Relaxed structures from a DFT study of the aqueous equilibrium [In(H2O)6]³⁺ + C4H5NO4²⁻ ⇌ [In(C4H5NO4)(H2O)3]⁺ + 3 H2O; ligand, in any protonation state: L-aspartate

They can include metastable forms and fragments. Learned potentials proposed many of the starting structures.

A dissolved species (4 C, 15 H, 1 In, 1 N and 9 O atoms, charge +1, singlet), relaxed in B3LYP-D4 in a continuum of water:
30
pbc="F F F"
In -1.099 1.605 0.222
N 1.692 -1.71 -1.586
C 1.263 -2.258 -0.264
C 1.938 -1.504 0.879
C 1.348 -0.123 1.117
O 0.668 0.359 0.133
O 1.53 0.46 2.201
C -0.28 -2.216 -0.193
O -0.79 -2.309 0.952
O -0.906 -2.081 -1.277
H 1.184 -2.169 -2.354
H 1.473 -0.703 -1.63
H 1.576 -3.312 -0.244
H 3.018 -1.395 0.681
H 1.85 -2.083 1.807
O -1.828 0.423 -1.546
O -2.667 2.925 0.333
O -1.994 0.005 1.53
O 0.102 2.959 -1.161
O -0.07 2.543 1.986
H 2.701 -1.834 -1.739
H -1.528 -0.528 -1.505
H -1.51 0.77 -2.396
H -3.376 2.633 -0.259
H -1.639 -0.91 1.339
H -2.96 -0.052 1.452
H 0.779 2.499 -1.686
H -0.431 3.463 -1.8
H -0.648 2.693 2.753
H 0.602 1.848 2.257

A dissolved species (4 C, 11 H, 1 In, 1 N and 7 O atoms, charge +1, singlet), relaxed in B3LYP-D4 in a continuum of water:
24
pbc="F F F"
In -0.447 -0.901 0.138
N -0.771 1.311 0.158
C 0.285 1.806 -0.757
C 1.646 1.874 -0.046
C 2.282 0.604 0.529
O 3.476 0.658 0.85
O 1.579 -0.469 0.708
C 0.353 0.924 -2.025
O -0.023 -0.306 -1.912
O 0.786 1.42 -3.069
H -1.701 1.556 -0.197
H -0.685 1.741 1.084
H 0.04 2.823 -1.092
H 2.377 2.323 -0.732
H 1.554 2.575 0.802
O -2.547 -1.555 -0.25
O 0.05 -3.004 -0.342
O -0.895 -1.484 2.231
H 0.972 -3.14 -0.626
H -0.453 -0.934 2.902
H -2.719 -1.812 -1.173
H -0.1 -3.634 0.385
H -1.84 -1.491 2.465
H -3.219 -0.886 -0.031

A dissolved species (4 C, 13 H, 1 In, 1 N and 8 O atoms, charge +1, singlet), relaxed in B3LYP-D4 in a continuum of water:
27
pbc="F F F"
In -0.244 -0.694 -0.21
N 1.233 0.373 1.141
C 0.726 1.752 1.267
C 1.085 2.587 0.029
C 0.594 2.148 -1.353
O 0.154 0.949 -1.551
O 0.672 2.973 -2.276
C -0.796 1.721 1.515
O -1.423 0.676 1.115
O -1.332 2.698 2.058
H 1.268 -0.083 2.058
H 2.188 0.365 0.772
H 1.18 2.247 2.137
H 2.185 2.638 -0.045
H 0.744 3.62 0.187
O -2.414 -0.688 -1.029
O 1.604 -2.154 -0.112
O -0.121 -1.835 -2.182
O -1.026 -2.334 1.104
H -2.775 -1.556 -1.274
H -3.026 -0.32 -0.37
H 1.805 -2.505 0.772
H 1.564 -2.93 -0.696
H -0.542 -1.352 -2.914
H -0.55 -2.708 -2.166
H -0.756 -3.231 0.841
H -1.996 -2.357 1.183

A dissolved species (4 C, 15 H, 1 In, 1 N and 9 O atoms, charge +1, singlet), relaxed in B3LYP-D4 in a continuum of water:
30
pbc="F F F"
In 0.302 -1.878 0.492
N -1.661 2.286 -0.502
C -0.24 2.418 -0.945
C 0.693 2.499 0.262
C 0.895 1.159 0.952
O 0.015 0.261 0.669
O 1.86 0.988 1.719
C 0.09 1.243 -1.892
O -0.879 0.611 -2.389
O 1.308 1.003 -2.086
H -1.97 3.111 0.028
H -1.76 1.453 0.098
H -0.175 3.352 -1.523
H 0.301 3.22 0.998
H 1.673 2.878 -0.053
O -1.387 -1.965 2.019
O 0.556 -3.915 0.489
O 1.897 -1.373 -1.012
O -1.18 -1.769 -1.196
O 1.857 -1.619 2.096
H -2.104 -1.851 -0.907
H -0.012 -4.312 -0.188
H 1.564 -1.916 2.974
H 1.718 -0.524 -1.508
H -1.969 -2.739 1.928
H -1.118 -0.905 -1.692
H -2.286 2.162 -1.31
H 1.965 -0.623 2.149
H -1.973 -1.189 2.012
H 2.022 -2.064 -1.683

A dissolved species with 12 outer waters (4 C, 39 H, 1 In, 1 N and 21 O atoms, charge +1, singlet), relaxed in B3LYP-D4 in a continuum of water:
66
pbc="F F F"
In -1.14 0.767 0.888
N 2.178 -1.924 -1.081
C 1.814 -2.607 0.194
C 2.364 -1.871 1.418
C 1.54 -0.646 1.79
O 0.777 -0.216 0.851
O 1.627 -0.14 2.924
C 0.287 -2.822 0.273
O -0.18 -3.128 1.39
O -0.39 -2.689 -0.797
H 1.376 -1.965 -1.724
H 2.431 -0.922 -0.957
H 2.263 -3.611 0.153
H 3.404 -1.556 1.233
H 2.394 -2.548 2.281
O -1.158 -0.088 -1.229
O -2.975 1.746 0.726
O -2.049 -1.127 1.657
O -0.051 2.555 0.013
O -0.69 1.272 2.973
H 2.988 -2.405 -1.541
H -0.87 -1.033 -1.179
H -0.47 0.383 -1.768
H -3.536 1.269 0.088
H -1.352 -1.818 1.776
H -2.644 -1.56 0.982
H 0.25 2.311 -0.903
H -0.708 3.291 -0.096
H -0.844 2.219 3.287
H 0.236 0.973 3.154
O 2.598 2.551 0.972
H 3.022 3.412 0.839
H 1.652 2.697 0.754
O 3.091 0.784 -1.056
H 3.017 1.42 -0.299
H 3.968 0.923 -1.444
O -1.433 3.643 3.77
H -2.378 3.442 3.558
H -1.181 4.359 3.139
O -2.216 4.166 -0.031
H -2.59 4.45 -0.878
H -2.652 3.294 0.206
O 2.492 -5.53 -2.273
H 1.629 -5.132 -2.554
H 2.644 -6.268 -2.883
O 4.248 -3.46 -2.184
H 4.513 -3.21 -3.082
H 3.677 -4.264 -2.294
O -0.867 5.6 1.892
H -1.353 5.166 1.153
H 0.063 5.59 1.618
O -3.224 -2.524 -0.305
H -3.555 -1.794 -0.871
H -2.304 -2.693 -0.602
O -3.931 2.765 3.012
H -4.584 3.442 2.781
H -3.653 2.362 2.143
O 0.116 -4.34 -2.949
H 0.213 -3.775 -3.731
H -0.08 -3.718 -2.21
O 0.784 1.435 -2.293
H 0.859 1.846 -3.167
H 1.7 1.193 -2
O -3.904 -0.07 -1.502
H -2.937 0.029 -1.644
H -4.316 0.095 -2.363

A dissolved species with 12 outer waters (4 C, 35 H, 1 In, 1 N and 19 O atoms, charge +1, singlet), relaxed in B3LYP-D4 in a continuum of water:
60
pbc="F F F"
In 0.124 0.473 -0.254
N -0.106 2.649 -0.693
C 0.973 2.963 -1.651
C 2.326 3.145 -0.944
C 2.936 1.952 -0.21
O 4.169 1.962 -0.011
O 2.192 1.001 0.221
C 1.054 1.869 -2.739
O 0.658 0.69 -2.398
O 1.512 2.155 -3.85
H -1.016 2.781 -1.155
H -0.092 3.281 0.123
H 0.749 3.906 -2.17
H 3.064 3.506 -1.673
H 2.216 3.945 -0.192
O -1.957 0.055 -0.846
O 0.822 -1.592 -0.349
O -0.337 0.258 1.879
H 1.592 -1.755 0.264
H 0.485 0.071 2.435
H -2.092 -0.8 -1.35
H 0.114 -2.264 -0.128
H -0.962 -0.507 2.043
H -2.642 0.1 -0.116
O 5.08 -0.516 0.668
H 5.693 -0.426 1.413
H 4.766 0.407 0.475
O -2.133 -2.185 -2.253
H -1.408 -2.002 -2.914
H -2.939 -2.351 -2.764
O 2.888 -1.93 1.338
H 3.723 -1.449 1.079
H 3.152 -2.84 1.539
O -0.773 -5.931 0.201
H -0.798 -6.288 1.103
H 0.106 -6.173 -0.131
O -3.68 0.213 1.163
H -4.604 -0.015 0.976
H -3.302 -0.556 1.654
O -2.54 2.301 -2.459
H -3.413 2.65 -2.227
H -2.469 1.456 -1.967
O 1.82 -0.301 3.254
H 1.625 -0.777 4.075
H 2.249 -0.964 2.657
O -1.219 -3.228 0.103
H -1.058 -4.203 0.133
H -1.661 -3.032 -0.755
O -2.076 -1.738 2.176
H -1.822 -2.384 1.464
H -2.11 -2.237 3.006
O -2.179 2.255 2.528
H -2.903 1.804 2.052
H -1.439 1.618 2.426
O -0.121 -1.459 -3.884
H 0.24 -0.668 -3.414
H 0.616 -2.087 -3.926
O -0.636 4.366 1.656
H -1.3 3.696 1.948
H -1.158 5.131 1.372

A dissolved species with 12 outer waters (4 C, 41 H, 1 In, 1 N and 22 O atoms, charge +1, singlet), relaxed in B3LYP-D4 in a continuum of water:
69
pbc="F F F"
In -0.173 0.603 0.027
N 3.173 -2.629 -1.552
C 2.555 -3.15 -0.298
C 2.994 -2.334 0.919
C 2.228 -1.033 1.107
O 1.552 -0.648 0.084
O 2.282 -0.434 2.196
C 1.019 -3.236 -0.429
O 0.378 -3.412 0.632
O 0.506 -3.126 -1.581
H 2.902 -3.203 -2.376
H 2.917 -1.64 -1.772
H 2.926 -4.179 -0.181
H 4.069 -2.1 0.852
H 2.868 -2.933 1.83
O -1.116 -0.992 -1.567
O -1.824 1.835 -0.05
O -1.061 -1.133 1.244
O 0.393 1.103 -2.191
O 0.145 1.193 2.268
H 4.197 -2.664 -1.48
H -0.584 -1.834 -1.583
H -0.9 -0.54 -2.4
H -2.368 1.679 -0.853
H -0.685 -2.008 0.99
H -2.048 -1.21 1.221
H 1.305 0.759 -2.393
H 0.42 2.075 -2.332
H -0.558 0.849 2.881
H 0.969 0.669 2.452
O 1.439 2.399 0.097
H 1.297 2.991 0.873
H 1.277 2.985 -0.68
O -1.836 0.48 3.965
H -1.747 0.777 4.883
H -2.203 -0.44 4.005
O -1.224 4.435 0.014
H -1.496 3.472 0.002
H -0.63 4.484 0.787
O -3.827 -1.219 -1.457
H -2.843 -1.283 -1.537
H -4.19 -1.923 -2.015
O 3.985 1.513 -0.513
H 3.119 1.836 -0.169
H 4.334 0.938 0.185
O 0.559 3.887 2.241
H 1.12 4.257 2.939
H 0.338 2.969 2.522
O -3.787 -1.15 1.304
H -3.842 -0.179 1.498
H -3.96 -1.246 0.34
O -3.606 1.452 -2.196
H -3.802 0.5 -2.045
H -3.197 1.485 -3.074
O 2.865 0.062 -2.515
H 3.337 0.189 -3.351
H 3.369 0.582 -1.835
O 0.475 3.859 -2.01
H -0.173 4.237 -1.356
H 0.907 4.605 -2.451
O -3.556 1.497 1.965
H -2.999 1.281 2.742
H -2.901 1.665 1.231
O -2.946 -2.024 3.811
H -3.682 -2.177 4.423
H -3.364 -1.891 2.933
O 1.9 -4.165 -3.679
H 1.218 -3.823 -3.054
H 1.792 -3.639 -4.486
